Relaxed crystal structures

NiOsSe4 (P21/c), relaxed in r2SCAN:
{"group": "P2_1/c", "cell": {"a": 6.005, "b": 6.011, "c": 6.008, "beta": 90.39}, "sites": [["Ni", "2a", 0, 0, 0], ["Os", "2d", 0.5, 0, 0.5], ["Se", "4e", 0.1205, 0.1163, 0.3865], ["Se", "4e", 0.386, 0.6223, 0.3764]]}

NiCoSe4 (P21/c), relaxed in r2SCAN:
{"group": "P2_1/c", "cell": {"a": 5.912, "b": 5.965, "c": 6, "beta": 90.5}, "sites": [["Ni", "2a", 0, 0, 0], ["Co", "2d", 0.5, 0, 0.5], ["Se", "4e", 0.1228, 0.1127, 0.3877], ["Se", "4e", 0.3886, 0.6201, 0.3819]]}

TiVSe4 (P2/m), relaxed in r2SCAN:
{"group": "P2/m", "cell": {"a": 6.045, "b": 3.476, "c": 6.37, "beta": 89.75}, "sites": [["V", "1a", 0, 0, 0], ["Ti", "1e", 0.5, 0.5, 0], ["Se", "2m", 0.3318, 0, 0.2429], ["Se", "2n", 0.8368, 0.5, 0.2393]]}

NbVSe4 (P2/m), relaxed in r2SCAN:
{"group": "P2/m", "cell": {"a": 6.066, "b": 3.472, "c": 6.456, "beta": 89.52}, "sites": [["V", "1a", 0, 0, 0], ["Nb", "1e", 0.5, 0.5, 0], ["Se", "2m", 0.3255, 0, 0.2494], ["Se", "2n", 0.8374, 0.5, 0.2419]]}

NbVSe4 (P-6m2), relaxed in r2SCAN:
{"group": "P-6m2", "cell": {"a": 3.43, "c": 13.274}, "sites": [["V", "1a", 0, 0, 0], ["Nb", "1b", 0, 0, 0.5], ["Se", "2h", "1/3", "2/3", 0.1175], ["Se", "2i", "2/3", "1/3", 0.3731]]}

NiFeSe4 (P21/c), relaxed in r2SCAN:
{"group": "P2_1/c", "cell": {"a": 5.92, "b": 5.901, "c": 5.89, "beta": 90.3}, "sites": [["Ni", "2a", 0, 0, 0], ["Fe", "2d", 0.5, 0, 0.5], ["Se", "4e", 0.1261, 0.1128, 0.3874], ["Se", "4e", 0.391, 0.6248, 0.3744]]}

CoFeSe4 (P21/c), relaxed in r2SCAN:
{"group": "P2_1/c", "cell": {"a": 5.818, "b": 5.845, "c": 5.837, "beta": 90.01}, "sites": [["Co", "2a", 0, 0, 0], ["Fe", "2d", 0.5, 0, 0.5], ["Se", "4e", 0.125, 0.1181, 0.3835], ["Se", "4e", 0.3831, 0.6241, 0.376]]}

ZrVSe4 (P2/m), relaxed in r2SCAN:
{"group": "P2/m", "cell": {"a": 6.283, "b": 3.629, "c": 6.346, "beta": 89.82}, "sites": [["V", "1a", 0, 0, 0], ["Zr", "1e", 0.5, 0.5, 0], ["Se", "2m", 0.3209, 0, 0.2515], ["Se", "2n", 0.8495, 0.5, 0.2384]]}
